Relaxed point defects in Ti3GeO8 (C222)

Each is one defect in a periodic cell, named by the atoms that it adds and removes. Nearby atoms may have rearranged, and its site needn't be the most stable one. Unless it was free, the lattice is the bulk crystal's, which may come from another functional.

Ga in place of one Ge atom (GaGe5O48Ti18, charge +1), loosely relaxed in r2SCAN:
72
Lattice="0 -9.5649 0 0 0 -10.5933 7.9446 -4.7824 -5.2967" pbc="T T T"
Ti 6.599 -11.944 -14.617
O 6.638 -9.907 -14.583
O 6.556 -4.357 -14.605
O 5.295 -12.419 -13.276
O 7.912 -11.458 -13.28
O 5.327 -6.653 -13.229
Ge 5.351 -4.762 -13.226
O 6.649 -9.159 -11.983
O 6.784 -5.148 -12.021
O 3.942 -9.961 -11.879
Ti 6.675 -7.149 -11.934
O 4.053 -4.4 -11.916
Ti 3.995 -2.405 -11.917
O 5.345 -11.532 -10.631
Ti 5.343 -9.545 -10.63
O 5.337 -7.565 -10.634
O 2.668 -6.735 -10.643
Ti 2.648 -4.784 -10.612
O 2.629 -2.835 -10.642
Ti 6.643 -11.974 -9.322
O 6.688 -9.994 -9.312
Ti 3.986 -7.162 -9.316
O 3.984 -5.155 -9.261
O 1.319 -4.414 -9.257
O 6.61 -4.441 -9.284
Ti 1.311 -2.405 -9.315
O 1.194 -10.015 -9.232
O 4.108 -9.117 -9.235
Ga 2.652 -9.565 -8.188
O 2.539 -7.599 -8.059
O 2.759 -1.969 -8.052
O 5.333 -12.461 -7.978
Ge 0.023 -4.783 -7.953
Ge 5.279 -4.785 -7.956
Ge 7.891 -9.59 -7.93
O 7.918 -7.699 -7.929
O 5.248 -6.686 -7.944
O 0.055 -2.882 -7.941
O 6.454 -9.205 -6.728
Ti 1.413 -7.093 -6.673
O 6.593 -5.193 -6.683
Ti 3.884 -2.484 -6.673
Ti 6.566 -7.203 -6.638
O 1.321 -5.186 -6.637
O 3.974 -4.386 -6.641
O 3.358 -9.782 -6.329
O 1.911 -9.309 -6.314
O 5.217 -11.415 -5.404
O 0.069 -7.714 -5.407
O 7.891 -12.384 -5.34
O 5.265 -7.585 -5.272
O 7.905 -6.786 -5.335
O 2.681 -6.729 -5.293
Ti 7.9 -4.807 -5.333
O 2.618 -2.841 -5.292
O 0.034 -1.983 -5.272
Ti 5.285 -9.524 -5.174
Ti 2.648 -4.786 -5.21
Ti 0.018 -0.045 -5.178
Ti 3.967 -7.148 -3.918
O 3.983 -5.153 -3.913
O 1.316 -4.417 -3.912
Ti 1.33 -2.421 -3.917
O 1.302 -9.981 -3.827
O 3.997 -9.156 -3.829
O 0.004 -6.714 -2.685
Ge 2.649 -9.567 -2.584
O 2.617 -7.652 -2.644
O 2.68 -1.919 -2.643
O 1.355 -9.172 -1.285
Ti 1.301 -7.165 -1.325
O 1.242 -5.169 -1.321

Ga in place of one Ge atom (GaGe5O48Ti18, charge +3), loosely relaxed in r2SCAN:
72
Lattice="0 -9.5649 0 0 0 -10.5933 7.9446 -4.7824 -5.2967" pbc="T T T"
Ti 6.619 -11.96 -14.583
O 6.528 -4.348 -14.63
O 6.619 -9.857 -14.503
O 5.298 -12.424 -13.281
O 7.919 -11.432 -13.286
O 5.338 -6.659 -13.249
Ge 5.35 -4.762 -13.214
O 4.041 -9.95 -12.086
O 6.692 -9.143 -11.952
O 6.784 -5.137 -12.042
Ti 6.673 -7.152 -11.945
O 4.048 -4.39 -11.918
Ti 3.997 -2.407 -11.926
Ti 5.336 -9.54 -10.655
O 2.672 -6.737 -10.653
O 5.32 -11.505 -10.637
O 5.333 -7.56 -10.634
Ti 2.649 -4.775 -10.608
O 2.686 -2.802 -10.572
Ti 7.895 -4.819 -10.482
Ti 6.63 -11.956 -9.33
O 6.662 -9.995 -9.295
O 4.043 -9.128 -9.285
Ti 3.99 -7.167 -9.334
O 3.961 -5.173 -9.25
O 1.311 -4.386 -9.271
O 6.545 -4.442 -9.325
Ti 1.331 -2.372 -9.301
O 1.128 -10.008 -9.167
Ga 2.585 -9.502 -8.195
O 5.357 -12.478 -7.967
O 7.909 -7.723 -7.954
O 2.541 -7.608 -8.006
Ge 5.28 -4.809 -7.979
O 5.257 -6.706 -7.945
Ge 0.057 -4.745 -7.934
O 0.086 -2.858 -7.932
O 2.828 -1.799 -7.882
O 6.542 -9.236 -6.741
Ti 6.619 -7.16 -6.675
Ti 1.382 -7.054 -6.651
O 6.626 -5.198 -6.712
O 1.346 -5.159 -6.648
O 4.003 -4.431 -6.639
Ti 3.972 -2.553 -6.648
O 1.897 -9.273 -6.222
O 3.15 -9.814 -5.682
O 5.238 -11.383 -5.404
O 0.04 -7.697 -5.413
O 7.902 -12.365 -5.347
Ti 5.534 -9.515 -5.259
O 5.305 -7.618 -5.253
O 2.671 -6.721 -5.297
Ti 7.881 -4.8 -5.314
O 2.664 -2.863 -5.265
O 0.044 -1.975 -5.308
Ti 2.639 -4.768 -5.232
O 3.615 -9.308 -4.38
Ti 3.975 -7.069 -3.963
O 1.308 -4.428 -3.95
Ti 1.303 -2.431 -3.955
O 3.976 -5.161 -3.91
O 1.189 -10.007 -3.776
O 2.752 -7.784 -2.683
O 0.066 -6.744 -2.728
Ge 0.004 -4.841 -2.682
O 2.618 -1.954 -2.617
Ge 2.534 -9.646 -2.548
O 1.28 -5.186 -1.351
Ti 1.328 -7.183 -1.33
O 1.384 -9.169 -1.214
O 0.008 -2.001 -0.048

Ga in place of one Ge atom (GaGe5O48Ti18, charge +2, atomic moments summing to 0.9 μB), loosely relaxed in r2SCAN:
72
Lattice="0 -9.5649 0 0 0 -10.5933 7.9446 -4.7824 -5.2967" pbc="T T T"
O 6.599 -4.37 -14.561
Ti 6.696 -11.984 -14.486
O 6.728 -9.85 -14.473
O 5.319 -12.424 -13.231
O 7.932 -11.423 -13.186
O 5.353 -6.687 -13.248
Ge 5.32 -4.773 -13.21
O 3.999 -9.931 -11.973
O 6.661 -5.139 -11.956
Ti 3.988 -11.932 -11.908
O 6.682 -9.136 -11.909
Ti 6.67 -7.135 -11.901
O 4 -4.367 -11.927
O 2.683 -6.698 -10.667
O 7.936 -12.33 -10.573
O 5.263 -11.492 -10.558
Ti 5.304 -9.51 -10.596
O 0.034 -7.622 -10.556
O 5.343 -7.539 -10.619
Ti 2.647 -4.757 -10.614
O 2.641 -2.79 -10.585
Ti 1.173 -2.441 -9.434
Ti 6.607 -11.94 -9.284
O 1.265 -10.115 -9.286
O 3.952 -9.043 -9.293
Ti 3.984 -7.095 -9.345
O 3.99 -5.101 -9.254
O 6.619 -4.375 -9.29
O 6.618 -9.946 -9.242
O 1.331 -4.402 -9.225
Ga 2.392 -9.193 -8.227
O 2.608 -7.358 -7.999
O 5.307 -6.676 -8.006
Ge 5.34 -4.796 -8.01
O 5.326 -12.478 -7.895
O 7.932 -11.48 -7.927
Ge 7.895 -9.583 -7.919
O 7.913 -7.686 -7.933
O 0.092 -2.836 -7.899
Ge 0.091 -4.732 -7.846
O 2.725 -2.339 -7.845
O 3.286 -10.742 -7.398
O 6.476 -9.211 -6.696
Ti 6.528 -7.209 -6.695
O 6.64 -5.188 -6.703
O 1.386 -9.058 -6.621
Ti 1.353 -7.113 -6.557
O 1.367 -5.118 -6.582
O 4.107 -4.556 -6.518
Ti 4.168 -2.734 -6.385
O 7.843 -6.815 -5.356
Ti 7.903 -4.792 -5.378
O 5.344 -11.418 -5.257
Ti 0.047 -9.517 -5.302
O 5.266 -7.59 -5.298
O 0.06 -1.926 -5.297
O 2.637 -6.749 -5.214
O 2.713 -2.856 -5.209
Ti 5.483 -9.5 -5.072
Ti 2.605 -4.826 -5.147
O 3.934 -9.209 -4.017
O 1.336 -9.943 -3.922
Ti 3.993 -7.165 -3.918
O 3.981 -5.177 -3.872
O 1.293 -4.406 -3.896
Ti 1.302 -2.377 -3.929
Ge 2.656 -9.569 -2.642
O 2.674 -7.676 -2.628
O 2.633 -1.903 -2.616
O 1.354 -9.176 -1.317
Ti 1.321 -7.163 -1.339
O 1.239 -5.15 -1.303

Ga in place of one Ge atom (GaGe15O128Ti48, charge -1), relaxed in r2SCAN:
192
Lattice="-10.5928 -9.5649 0 -10.5928 9.5649 0 0 -9.5649 -10.5933" pbc="T T T"
O -10.588 -17.176 -10.589
Ti -7.939 -14.354 -10.589
Ti -13.241 -14.347 -10.592
O -15.894 -11.518 -10.588
O -5.301 -11.524 -10.59
Ti -15.898 -9.541 -10.585
O -10.588 -7.605 -10.59
Ti -7.951 -4.776 -10.589
Ti -10.585 -0.023 -10.585
O -11.902 -14.737 -9.252
O -14.58 -13.959 -9.251
Ti -14.573 -11.95 -9.269
Ti -9.268 -11.961 -9.269
O -14.547 -9.954 -9.251
O -17.196 -9.133 -9.271
Ti -17.226 -7.18 -9.254
Ti -11.92 -7.173 -9.269
Ti -6.622 -7.169 -9.269
Ti -1.318 -7.179 -9.269
O -17.19 -5.157 -9.258
O -9.292 -4.408 -9.257
Ti -14.563 -2.392 -9.269
Ti -9.257 -2.385 -9.254
O -9.285 -0.432 -9.273
O -9.281 -13.96 -9.244
O -9.255 -9.957 -9.247
O -3.961 -9.954 -9.246
O -11.929 -9.176 -9.245
O -6.635 -9.173 -9.246
O -1.342 -9.176 -9.249
O -11.909 -5.174 -9.241
O -6.608 -5.17 -9.245
O -14.573 -4.391 -9.24
O -15.878 -6.688 -7.952
O -10.604 -2.876 -7.952
O -10.605 -16.253 -7.937
Ge -10.593 -14.35 -7.942
O -10.595 -12.439 -7.947
O -13.24 -11.473 -7.945
O -7.945 -11.474 -7.944
Ge -13.242 -9.566 -7.945
Ge -7.945 -9.566 -7.945
Ge -2.648 -9.566 -7.945
O -13.239 -7.657 -7.944
O -7.945 -7.655 -7.945
O -2.65 -7.657 -7.946
O -18.538 -7.546 -7.946
O -10.595 -6.69 -7.942
O -5.295 -6.69 -7.947
Ge -15.889 -4.785 -7.948
Ge -10.593 -4.781 -7.948
Ge -5.296 -4.781 -7.942
O -15.887 -2.874 -7.943
O -5.285 -2.876 -7.938
O -7.945 -2.019 -7.945
O -13.243 -1.908 -7.944
Ga -7.945 -0.001 -7.945
O -11.908 -13.956 -6.649
Ti -11.919 -11.957 -6.621
O -11.929 -9.954 -6.644
O -6.635 -9.957 -6.643
O -14.547 -9.176 -6.64
O -9.254 -9.173 -6.643
O -3.96 -9.176 -6.644
Ti -19.849 -7.18 -6.638
Ti -14.572 -7.179 -6.621
Ti -9.267 -7.169 -6.621
Ti -3.97 -7.172 -6.621
O -19.884 -5.157 -6.633
O -14.58 -5.172 -6.638
O -9.281 -5.17 -6.645
O -3.98 -5.174 -6.649
O -17.2 -4.395 -6.645
O -11.901 -4.393 -6.638
O -6.596 -4.408 -6.632
Ti -17.214 -2.396 -6.621
Ti -11.91 -2.386 -6.621
Ti -6.634 -2.385 -6.638
O -11.935 -0.389 -6.64
O -6.605 -0.432 -6.617
O -9.285 0.432 -6.618
O -10.588 -11.524 -5.3
Ti -10.593 -9.565 -5.296
Ti -5.297 -9.565 -5.296
O -15.894 -7.611 -5.302
O -10.592 -7.603 -5.297
O -5.301 -7.605 -5.3
O -18.545 -6.741 -5.286
O -13.244 -6.744 -5.296
O -7.947 -6.742 -5.295
O -2.656 -6.741 -5.293
Ti -18.544 -4.789 -5.301
Ti -13.241 -4.782 -5.298
Ti -7.939 -4.776 -5.301
Ti -2.648 -4.782 -5.295
O -18.536 -2.823 -5.295
O -13.239 -2.821 -5.296
O -7.938 -2.824 -5.286
O -2.641 -2.824 -5.294
O -15.89 -1.962 -5.297
O -10.589 -1.953 -5.301
O -5.283 -1.983 -5.282
Ti -10.585 0.024 -5.305
Ti -5.305 -0.024 -5.305
O -10.606 1.983 -5.282
O -9.254 -9.954 -3.951
O -11.929 -9.175 -3.951
O -6.635 -9.175 -3.95
Ti -17.212 -7.177 -3.978
Ti -11.919 -7.175 -3.971
Ti -6.623 -7.171 -3.97
O -17.196 -5.174 -3.952
O -9.286 -4.391 -3.951
O -3.988 -4.399 -3.951
Ti -19.86 -2.393 -3.97
Ti -14.565 -2.39 -3.971
Ti -9.271 -2.387 -3.978
Ti -3.974 -2.394 -3.972
O -14.553 -0.39 -3.952
Ti -11.917 2.395 -3.972
O -11.902 4.399 -3.952
O -11.906 -5.174 -3.948
O -6.614 -5.172 -3.946
O -19.868 -4.393 -3.945
O -14.577 -4.391 -3.948
O -9.258 -0.389 -3.948
O -3.955 -0.395 -3.946
O -11.934 0.395 -3.945
O -6.631 0.389 -3.947
O -7.946 -7.656 -2.65
O -5.295 -6.687 -2.656
O -10.594 -2.872 -2.65
Ge -7.945 -0.001 -2.651
O -10.595 6.688 -2.656
O -13.241 -7.66 -2.648
O -15.889 -6.693 -2.649
O -10.595 -6.693 -2.646
Ge -15.891 -4.783 -2.648
Ge -10.592 -4.783 -2.648
Ge -5.297 -4.783 -2.648
O -15.888 -2.872 -2.647
O -5.295 -2.876 -2.641
O -18.536 -1.908 -2.65
O -13.242 -1.903 -2.648
O -7.947 -1.908 -2.646
O -2.649 -1.917 -2.648
Ge -18.538 -0.001 -2.646
Ge -13.241 0.008 -2.648
Ge -2.648 -0.009 -2.648
O -13.241 1.917 -2.648
O -7.943 1.909 -2.647
O -10.596 2.877 -2.64
Ge -10.592 4.782 -2.648
O -6.613 -4.393 -1.351
O -1.341 -0.395 -1.351
O -14.547 0.395 -1.351
O -9.275 4.393 -1.351
O -9.257 -9.176 -1.349
Ti -14.564 -7.175 -1.326
Ti -9.27 -7.177 -1.319
O -14.576 -5.175 -1.348
O -9.286 -5.174 -1.345
O -17.195 -4.391 -1.344
O -11.904 -4.391 -1.348
Ti -17.211 -2.387 -1.319
Ti -11.918 -2.39 -1.326
Ti -6.622 -2.393 -1.327
O -17.224 -0.389 -1.349
O -11.929 -0.39 -1.344
O -6.635 -0.389 -1.345
O -9.253 0.389 -1.345
O -3.96 0.389 -1.344
Ti -14.566 2.395 -1.326
Ti -9.267 2.393 -1.327
O -14.58 4.399 -1.345
O -11.901 5.166 -1.344
Ti -11.916 7.171 -1.326
O -13.239 -6.744 -0.001
O -7.937 -6.741 -0.012
O -13.244 -2.821 -0.001
O -7.946 -2.823 -0.002
O -10.592 -1.962 0.001
Ti -10.593 0 -0.001
Ti -5.297 0 -0.001
O -15.876 1.983 -0.015
O -5.297 1.962 0
O -13.234 2.824 -0.003
O -7.943 2.823 -0.001
Ti -13.241 4.783 -0.002
O -13.248 6.741 -0.003
O -7.952 6.741 -0.012
O -10.606 7.582 -0.014
